Relaxed structures from a DFT study of the aqueous cleavage of the Si-O bond of Si(OH)2-O in the ring Si(OH)2O(Si(OH)2O)3 (a cluster model of SiO2) by HF with H3O⁺; 3 further explicit waters, its parts already together

They can include metastable forms and fragments. Learned potentials proposed many of the starting structures.

The reactants' complex (1 F, 18 H, 16 O and 4 Si atoms, charge +1, singlet), relaxed in B3LYP-D4 in a continuum of water:
39
pbc="F F F"
O 1.53 2.533 -3.236
Si 0.779 1.446 -2.295
O 0.407 0.061 -3.105
O 1.68 0.934 -1.058
Si 2.078 0.795 0.514
O 3.09 1.973 0.997
O 2.778 -0.653 0.761
O 0.742 0.978 1.415
Si -0.84 0.888 1.733
O -1.352 -0.67 1.741
O -1.02 1.548 3.205
O -1.68 1.692 0.597
Si -1.946 2.177 -0.925
O -2.997 1.068 -1.523
O -2.507 3.698 -1.007
O -0.559 2.19 -1.766
F 1.381 -2.671 -0.108
O 0.324 -2.656 2.134
O 2.306 -1.61 3.359
O -2.485 -1.45 -0.56
O -0.297 -2.133 -1.79
H 2.366 2.303 -3.67
H -0.033 0.112 -3.969
H 3.988 2.01 0.635
H 2.325 -1.449 0.367
H -1.84 -1.001 0.936
H -1.884 1.514 3.644
H -3.33 1.156 -2.43
H -3.361 3.922 -0.608
H -0.355 -1.913 2.065
H 0.435 -2.352 -1.071
H 0.732 -2.737 1.19
H 1.093 -2.294 2.718
H 2.717 -1.243 2.544
H 2.956 -2.228 3.728
H -3.216 -2.089 -0.553
H -2.829 -0.625 -0.981
H -0.012 -1.326 -2.312
H -1.164 -1.897 -1.317

The products' complex (1 F, 18 H, 16 O and 4 Si atoms, charge +1, singlet), relaxed in B3LYP-D4 in a continuum of water:
39
pbc="F F F"
O -0.057 2.605 1.034
Si -0.756 1.179 1.466
O -1.563 1.291 2.874
O 0.461 0.131 1.538
Si 1.624 -0.963 1.26
O 3.077 -0.419 1.783
O 1.285 -2.357 2.004
O 1.806 -1.138 -0.344
Si 1.296 -0.951 -1.865
O 0.994 0.623 -2.124
O 0.073 -1.921 -2.27
O -3.122 0.186 -1.819
Si -2.777 -0.404 -0.337
O -4.179 -0.61 0.465
O -1.937 -1.794 -0.503
O -1.847 0.731 0.36
F 2.521 -1.393 -2.801
O 1.925 2.579 -0.714
O 4.03 1.8 0.438
O -1.265 -3.211 1.661
O -1.14 1.386 -3.35
H -0.591 3.415 1.005
H -1.094 1.56 3.679
H 3.251 -0.367 2.736
H 0.365 -2.718 1.931
H 0.162 0.93 -2.628
H -0.713 -1.949 -1.663
H -4.196 -1.059 1.324
H -1.714 -2.347 0.297
H -1.243 2.35 -3.323
H -3.734 -0.296 -2.396
H 1.215 2.675 -0.012
H 1.604 1.825 -1.317
H 4.712 1.539 -0.201
H 3.8 0.978 0.934
H -1.351 -4.17 1.535
H -1.833 -3.002 2.422
H -1.896 1.026 -2.832
H 2.804 2.26 -0.247

An intermediate (1 F, 18 H, 16 O and 4 Si atoms, charge +1, singlet), relaxed in B3LYP-D4 in a continuum of water:
39
pbc="F F F"
O 1.898 0.64 2.445
Si 1.343 1.249 1.022
O 1.754 2.808 0.893
O 1.945 0.39 -0.22
Si 1.727 -0.239 -1.711
O 3.122 -0.857 -2.279
O 1.112 0.933 -2.673
O 0.687 -1.472 -1.666
Si -0.539 -2.157 -0.807
O -1.622 -1.88 -2.358
O -1.005 -3.729 -0.959
O -1.466 -1.097 0.048
Si -1.678 0.353 0.709
O -2.515 0.253 2.115
O -2.479 1.248 -0.404
O -0.263 1.033 1.103
F 0.477 -2.519 0.541
O 1.6 3.454 -1.758
O -1.646 0.61 -3.021
O 0.856 -1.743 3.016
O -1.358 -1.306 4.078
H 2.832 0.746 2.685
H 1.744 3.18 -0.025
H 3.845 -0.258 -2.518
H -0.686 0.827 -2.995
H -2.53 -2.223 -2.312
H -0.66 -4.321 -0.275
H -3.465 0.055 2.081
H -2.732 2.161 -0.198
H 0.682 -2.107 2.105
H 1.291 1.875 -2.423
H 0.886 4.079 -1.967
H 2.402 3.851 -2.138
H -2.008 1.001 -2.197
H -1.673 -0.907 -2.675
H -0.082 -1.56 3.483
H 1.304 -0.854 2.882
H -1.84 -0.704 3.462
H -1.26 -0.813 4.909

An intermediate (1 F, 18 H, 16 O and 4 Si atoms, charge +1, singlet), relaxed in B3LYP-D4 in a continuum of water:
39
pbc="F F F"
O -3.67 0.293 -2.227
Si -2.304 -0.271 -1.553
O -1.933 -1.673 -2.328
O -2.491 -0.521 0.038
Si -1.894 -0.252 1.539
O -2.941 -0.859 2.64
O -1.848 1.361 1.72
O -0.456 -0.962 1.719
Si 1.103 -1.116 1.166
O 1.439 -2.388 0.094
O 2.251 -0.03 1.801
O 0.913 -0.068 -0.191
Si 0.476 1.007 -1.255
O 1.509 0.979 -2.534
O 0.516 2.49 -0.531
O -1.04 0.72 -1.807
F 1.481 -2.188 2.465
O -0.22 2.568 3.583
O 1.963 -1.419 -3.802
O 1.686 2.436 1.815
O 0.496 -2.766 -2.228
H -4.172 0.997 -1.789
H -2.609 -2.365 -2.413
H -3.007 -1.82 2.744
H 1.915 -0.522 -3.395
H 1.103 -2.249 -2.892
H 1.968 1.433 1.824
H 1.439 1.667 -3.216
H 0.333 3.304 -1.023
H 1.237 2.586 0.925
H -1.312 1.766 2.439
H 2.642 -0.321 2.64
H -0.032 2.071 4.397
H -0.492 3.454 3.874
H 1.638 -3.229 0.532
H 0.974 2.542 2.53
H 2.896 -1.684 -3.746
H 0.867 -2.596 -1.276
H -0.423 -2.373 -2.28

An intermediate (1 F, 18 H, 16 O and 4 Si atoms, charge +1, singlet), relaxed in B3LYP-D4 in a continuum of water:
39
pbc="F F F"
O -0.062 4.31 0.131
Si -0.453 2.737 0.027
O -1.711 2.683 -0.99
O 0.814 1.861 -0.51
Si 1.485 0.519 -1.107
O 3.08 0.679 -0.788
O 1.16 0.358 -2.711
O 0.88 -0.823 -0.457
Si 0.197 -1.683 0.76
O 1.161 -2.463 1.843
O -1.433 -1.41 0.979
O 0.459 -0.14 1.95
Si -0.57 1 2.614
O -1.915 0.254 3.125
O 0.177 1.758 3.838
O -0.862 2.123 1.486
F -0.054 -3.069 -0.19
O -0.887 -3.208 -2.778
O -2.571 0.103 -1.171
O -1.219 -0.745 -3.214
O 2.953 0.379 2.078
H 0.685 4.586 0.683
H -2.129 1.795 -1.111
H 3.705 0.031 -1.149
H 1.438 1.051 -3.332
H 1.358 -3.384 1.613
H -2.002 -2.167 0.766
H -2.183 -0.486 2.545
H 0.348 1.286 4.667
H -0.535 -3.245 -1.863
H -1.074 -1.77 -3.072
H -0.2 -3.601 -3.34
H 1.468 0.066 2.056
H -2.247 -0.369 -0.371
H -3.529 -0.051 -1.203
H -0.323 -0.31 -3.117
H -1.791 -0.415 -2.436
H 3.128 1.19 2.583
H 3.255 0.571 1.166
